Relaxed surfaces of CdCu2SiTe4 (I-42m)

Miller indices refer to the conventional cell with roughly a = 6.1 Å, c = 11.8 Å. A slab's termination, or an adsorbate's site, needn't be the most stable one. Unless it was free, the lattice is the bulk crystal's, which may come from another functional.

A (001) slab (3 Cd, 6 Cu, 3 Si and 12 Te atoms), relaxed in r2SCAN:
24
Lattice="6.1463 0 0 0 6.1463 0 0 0 32.1629" pbc="T T F"
Cu 0 3.073 8.443
Te 4.286 1.544 8.522
Te 1.861 4.603 8.522
Cd 0 0 10.083
Si 3.073 3.073 10.173
Te 1.639 1.666 11.751
Te 4.508 4.48 11.751
Cu 3.073 0 13.098
Cu 0 3.073 13.137
Te 4.73 1.407 14.487
Te 1.416 4.739 14.487
Si 0 0 16.081
Cd 3.073 3.073 16.081
Te 1.416 1.407 17.676
Te 4.73 4.739 17.676
Cu 0 3.073 19.026
Cu 3.073 0 19.065
Te 4.508 1.666 20.412
Te 1.639 4.48 20.412
Si 3.073 3.073 21.99
Cd 0 0 22.08
Te 1.861 1.544 23.641
Te 4.286 4.603 23.641
Cu 0 3.073 23.72

A (001) slab (3 Cd, 6 Cu, 3 Si and 12 Te atoms), relaxed in r2SCAN with the first 12 atoms held:
24
Lattice="6.1463 0 0 0 6.1463 0 0 0 30.7937" pbc="T T F"
Te 1.41 1.41 11.748
Te 4.736 4.736 11.748
Cu 3.073 0 13.118
Cu 0 3.073 13.118
Te 4.483 1.663 14.487
Te 1.663 4.483 14.487
Cd 0 0 16.081
Si 3.073 3.073 16.081
Te 1.663 1.663 17.676
Te 4.483 4.483 17.676
Cu 3.073 0 19.045
Cu 0 3.073 19.045
Cu 3.073 0 7.474
Cu 0 3.073 7.474
Te 4.628 1.519 8.412
Te 1.519 4.628 8.412
Si 0 0 10.091
Cd 3.073 3.073 10.245
Te 4.73 1.417 20.389
Te 1.417 4.73 20.389
Si 0 0 22.02
Cd 3.073 3.073 22.1
Te 1.374 1.374 23.58
Te 4.772 4.772 23.58

A (102) slab (5 Cd, 10 Cu, 5 Si and 20 Te atoms), relaxed in r2SCAN:
40
Lattice="6.1463 0 0 0 17.078 0 0 0 23.2516" pbc="T T F"
Te 1.317 4.3 6.937
Te 1.736 8.397 7.134
Te 1.617 12.524 7.315
Te 1.392 16.68 7.338
Cd 2.607 2.116 7.893
Cu 2.623 6.173 7.925
Si 2.745 10.469 8.008
Cu 2.732 14.66 8.035
Cu 0.339 3.961 9.267
Te 4.842 14.586 9.361
Te 4.591 5.827 9.476
Cd 0.105 8.084 9.487
Cu 0.198 12.495 9.488
Si 0.049 16.755 9.455
Te 4.898 1.872 9.563
Te 4.635 10.518 9.6
Cu 3.204 1.798 11.488
Te 1.754 3.926 11.451
Si 3.223 6.018 11.626
Cd 3.129 14.557 11.626
Te 1.517 16.896 11.568
Te 1.517 12.217 11.683
Te 1.754 8.11 11.8
Cu 3.204 10.237 11.764
Te 4.635 1.517 13.652
Te 4.898 10.164 13.688
Cd 0.105 3.952 13.765
Te 4.591 6.208 13.775
Si 0.049 12.359 13.796
Cu 0.198 16.618 13.763
Te 4.842 14.528 13.891
Cu 0.339 8.074 13.985
Si 2.745 1.566 15.244
Cu 2.732 14.453 15.217
Cu 2.623 5.863 15.327
Cd 2.607 9.919 15.359
Te 1.392 12.434 15.914
Te 1.617 16.59 15.936
Te 1.736 3.638 16.118
Te 1.317 7.736 16.315

A (103) slab (4 Cd, 8 Cu, 4 Si and 16 Te atoms), relaxed in r2SCAN with the first 12 atoms held:
32
Lattice="6.1463 0 0 -3.0732 10.9607 0 0 0 27.4238" pbc="T T F"
Cd 3.073 0.621 11.345
Te 1.41 2.882 11.787
Cu 3.073 4.809 12.176
Te 1.663 6.948 12.428
Si 3.073 8.996 13.007
Te 4.736 0.084 13.586
Cu 0 2.224 13.838
Te 4.483 4.15 14.227
Cd 0 6.411 14.669
Te -1.663 8.673 15.111
Cu 0 10.599 15.5
Te 1.663 1.778 15.752
Te 1.185 3.601 7.537
Te 1.1 8.113 8.018
Cu 2.969 2.131 8.244
Cd 2.512 5.877 8.662
Te 4.888 0.961 9.138
Cu 2.622 9.433 9.409
Si -0.066 3.173 9.705
Te -1.387 5.29 10.283
Cu 0.24 7.384 10.311
Te -1.577 9.233 10.946
Si 3.092 3.807 16.346
Te 1.7 5.893 16.883
Cu 3.167 7.977 17.226
Te 1.468 9.929 17.516
Cd -0.032 1.386 18.034
Cu -0.408 5.599 18.176
Te 4.349 3.522 18.517
Si -0.487 9.716 19.032
Te -1.531 7.526 19.32
Te 1.658 0.635 20.206
